Relaxed point defects in Zn2TiO4 (Imma)

Each is one defect in a periodic cell, named by the atoms that it adds and removes. Nearby atoms may have rearranged, and its site needn't be the most stable one. Unless it was free, the lattice is the bulk crystal's, which may come from another functional.

One interstitial H atom (HO48Ti12Zn24, charge +1), loosely relaxed in r2SCAN:
85
Lattice="8.94 -2.9413 -4.3065 8.94 2.9413 4.3065 0 -5.8826 8.613" pbc="T T T"
O 8.931 -3.074 -2.191
Zn 11.93 -1.458 -1.032
Zn 5.958 -1.448 -0.952
O 7.503 -4.407 -0.212
O 10.347 -4.394 -0.207
Zn 8.938 -5.872 0.015
Zn 8.909 -2.958 0.008
Zn 2.957 -0.01 -0.012
O 4.39 -1.456 0.21
O 7.536 -1.462 0.205
O 10.36 -1.464 0.168
O 13.439 -1.447 0.218
Zn 5.961 -4.408 0.978
Zn 11.919 -4.413 0.966
Ti 10.447 -1.453 2.025
O 5.958 -2.787 2.126
O 8.942 -2.797 2.15
Ti 4.494 -1.468 2.135
Ti 13.444 -1.474 2.132
O 5.963 -0.144 2.125
O 8.943 -6.034 2.169
O 2.975 -2.795 2.172
O 11.905 -2.783 2.159
O 14.864 -2.784 2.186
Ti 1.515 -1.471 2.167
Ti 7.47 -1.473 2.165
Ti 16.405 -1.415 2.16
O 8.959 -0.157 2.176
O 2.964 -0.146 2.159
O 11.86 -0.146 2.177
O 14.879 -0.129 2.177
Zn 8.929 -4.434 3.313
Zn 8.933 1.469 3.346
O 7.368 -7.338 4.098
O 10.515 -7.336 4.098
O 7.338 -1.467 4.093
O 4.53 -1.446 4.089
O 13.323 -1.427 4.111
O 10.361 -1.607 4.166
Zn 5.959 -5.873 4.3
Zn 11.908 -5.878 4.298
Zn 12.201 -3.016 4.269
Zn 5.923 -2.943 4.299
H 10.245 -2.591 4.268
Zn 5.936 0.017 4.284
Zn 11.925 -0.003 4.309
O 13.408 -4.515 4.516
O 4.545 -4.426 4.51
O 7.381 -4.395 4.5
O 10.524 -4.264 4.474
O 10.498 1.412 4.515
O 7.353 1.459 4.52
Zn 8.944 -7.334 5.254
Zn 8.764 -1.397 5.386
O 2.976 -5.738 6.438
O 8.966 -5.709 6.404
O 11.896 -5.725 6.444
Ti 1.503 -4.415 6.442
Ti 7.457 -4.412 6.431
O 2.983 -3.084 6.435
O 8.938 -3.067 6.444
O 14.889 -3.1 6.428
O 14.914 -5.754 6.458
O 5.975 -5.734 6.474
Ti 4.478 -4.411 6.474
Ti 10.443 -4.375 6.466
Ti 13.43 -4.431 6.488
Ti 16.403 -4.429 6.46
O 5.965 -3.09 6.462
O 11.956 -3.087 6.453
O 8.913 0.18 6.478
Zn 6.01 -1.49 7.628
Zn 11.926 -1.476 7.643
O 4.398 -4.431 8.391
O 7.525 -4.4 8.39
O 10.362 -4.413 8.39
O 13.472 -4.434 8.408
Zn 8.905 -5.865 8.578
Zn 14.91 -5.875 8.617
Zn 8.938 -2.941 8.612
O 7.539 -1.467 8.827
O 10.357 -1.473 8.818
Zn 5.962 -4.415 9.564
Zn 11.913 -4.405 9.592
O 8.945 -2.799 10.797

One interstitial H atom (HO48Ti12Zn24, charge -1), loosely relaxed in r2SCAN:
85
Lattice="8.94 -2.9413 -4.3065 8.94 2.9413 4.3065 0 -5.8826 8.613" pbc="T T T"
O 8.944 -3.108 -2.175
Zn 5.959 -1.468 -0.989
Zn 11.921 -1.481 -0.981
O 7.54 -4.437 -0.207
O 10.394 -4.428 -0.225
Zn 8.954 -2.974 0
Zn 8.992 -0.019 -0.008
O 4.402 -1.453 0.175
O 7.541 -1.499 0.182
O 10.368 -1.501 0.206
O 13.485 -1.474 0.203
Zn 5.96 -4.441 0.959
Zn 11.976 -4.429 0.988
O 5.97 -2.798 2.106
O 11.925 -2.789 2.128
Ti 1.487 -1.451 2.135
Ti 4.464 -1.503 2.137
Ti 7.448 -1.437 2.105
Ti 13.411 -1.447 2.146
O 11.925 -0.151 2.126
O 2.986 -0.149 2.137
O 5.979 -0.14 2.08
O 8.858 -6.049 2.156
O 2.998 -2.804 2.16
O 8.95 -2.808 2.165
O 14.903 -2.794 2.169
Ti 10.432 -1.521 2.158
Ti 16.388 -1.521 2.158
O 8.949 -0.162 2.158
O 14.908 -0.159 2.175
Zn 8.972 -4.456 3.316
Zn 8.933 1.447 3.338
O 4.571 -1.438 4.031
O 7.349 -7.372 4.106
O 10.486 -7.43 4.097
O 7.392 -1.453 4.065
O 10.511 -1.468 4.091
O 13.336 -1.461 4.091
Zn 5.895 -5.877 4.335
Zn 11.817 -5.894 4.335
Zn 0.026 -2.96 4.338
Zn 6.067 -2.945 4.265
Zn 11.927 -2.929 4.338
Zn 5.964 0.014 4.273
Zn 11.92 0.015 4.287
O 7.399 -4.476 4.469
O 10.512 -4.402 4.51
O 4.539 -4.293 4.548
O 7.378 1.454 4.519
O 10.51 1.459 4.501
O 13.318 -4.387 4.555
Zn 8.932 -7.386 5.247
Zn 8.937 -1.498 5.265
O 9.012 -5.787 6.428
O 14.857 -5.767 6.438
O 2.975 -5.734 6.419
Ti 1.49 -4.601 6.435
Ti 7.438 -4.6 6.426
Ti 4.464 -3.947 6.441
O 2.638 -3.105 6.426
O 6.289 -3.099 6.446
O 9.008 -3.097 6.422
H 4.46 -2.206 6.44
O 8.947 0.133 6.431
O 11.936 -5.759 6.474
O 5.962 -5.742 6.468
Ti 13.412 -4.475 6.456
Ti 10.423 -4.356 6.481
Ti 16.389 -4.367 6.457
O 11.922 -3.08 6.5
O 14.875 -3.082 6.464
Zn 5.903 -1.497 7.611
Zn 11.902 -1.471 7.662
O 4.394 -4.298 8.332
O 7.555 -4.483 8.393
O 10.37 -4.427 8.409
O 13.481 -4.407 8.421
Zn 3.041 -5.873 8.549
Zn 8.853 -2.948 8.544
Zn 14.905 -5.888 8.6
O 7.465 -1.477 8.815
O 10.3 -1.537 8.783
Zn 5.97 -4.393 9.526
Zn 11.932 -4.411 9.581
O 8.854 -2.847 10.772

One interstitial H atom (HO48Ti12Zn24, atomic moments summing to 0.7 μB), loosely relaxed in r2SCAN:
85
Lattice="8.94 -2.9413 -4.3065 8.94 2.9413 4.3065 0 -5.8826 8.613" pbc="T T T"
O 8.969 -3.131 -2.189
H 7.453 -1.472 -2.155
Zn 5.993 -1.475 -0.976
Zn 11.92 -1.478 -0.973
O 7.532 -4.417 -0.217
O 10.365 -4.42 -0.222
Zn 8.942 -2.952 0.002
Zn 2.98 -0.002 -0.002
Zn 8.941 0.006 0.007
Zn 14.9 -0.008 -0.01
O 4.426 -1.478 0.196
O 7.541 -1.473 0.235
O 10.353 -1.479 0.199
O 13.489 -1.478 0.197
Zn 5.962 -4.416 0.955
Zn 11.924 -4.421 0.956
O 5.974 -2.8 2.129
O 11.918 -2.804 2.12
Ti 1.496 -1.493 2.145
Ti 4.47 -1.477 2.141
Ti 10.421 -1.477 2.148
Ti 13.401 -1.491 2.143
Ti 16.389 -1.503 2.143
O 5.969 -0.153 2.13
O 11.925 -0.157 2.118
O 8.93 -6.026 2.173
O 2.999 -2.805 2.161
O 8.947 -2.802 2.179
O 14.906 -2.811 2.167
Ti 7.453 -1.476 2.167
O 2.993 -0.156 2.162
O 14.887 -0.19 2.17
O 8.951 -0.147 2.177
Zn 8.941 -4.412 3.347
Zn 8.949 1.474 3.339
O 7.361 -7.353 4.068
O 10.477 -7.35 4.105
O 4.553 -1.477 4.09
O 7.38 -1.471 4.101
O 10.516 -1.474 4.089
O 13.338 -1.48 4.086
Zn 5.96 -5.874 4.301
Zn 11.909 -5.889 4.325
Zn 0.002 -2.942 4.308
Zn 5.958 -2.943 4.3
Zn 11.92 -2.943 4.305
Zn 5.959 0.002 4.295
Zn 11.935 0.003 4.282
O 4.537 -4.407 4.525
O 7.369 -4.409 4.519
O 10.505 -4.408 4.522
O 13.327 -4.412 4.518
O 7.383 1.466 4.512
O 10.525 1.462 4.501
Zn 8.91 -7.352 5.278
Zn 8.952 -1.479 5.26
O 2.969 -5.732 6.445
O 8.957 -5.697 6.438
O 14.892 -5.739 6.431
Ti 16.401 -4.412 6.444
O 2.963 -3.08 6.447
O 8.938 -3.072 6.441
O 14.895 -3.085 6.43
O 8.952 0.13 6.429
O 5.935 -5.696 6.492
O 11.917 -5.73 6.49
Ti 1.502 -4.408 6.465
Ti 4.474 -4.395 6.465
Ti 7.466 -4.38 6.463
Ti 10.45 -4.398 6.467
Ti 13.43 -4.407 6.458
O 5.951 -3.076 6.486
O 11.925 -3.082 6.488
Zn 5.952 -1.465 7.652
Zn 11.918 -1.464 7.653
O 4.378 -4.408 8.414
O 7.519 -4.41 8.403
O 10.353 -4.407 8.411
O 13.489 -4.406 8.409
Zn 8.942 -2.944 8.617
O 7.52 -1.473 8.814
O 10.349 -1.467 8.824
Zn 5.955 -4.42 9.576
Zn 11.922 -4.41 9.58
O 8.934 -2.793 10.785
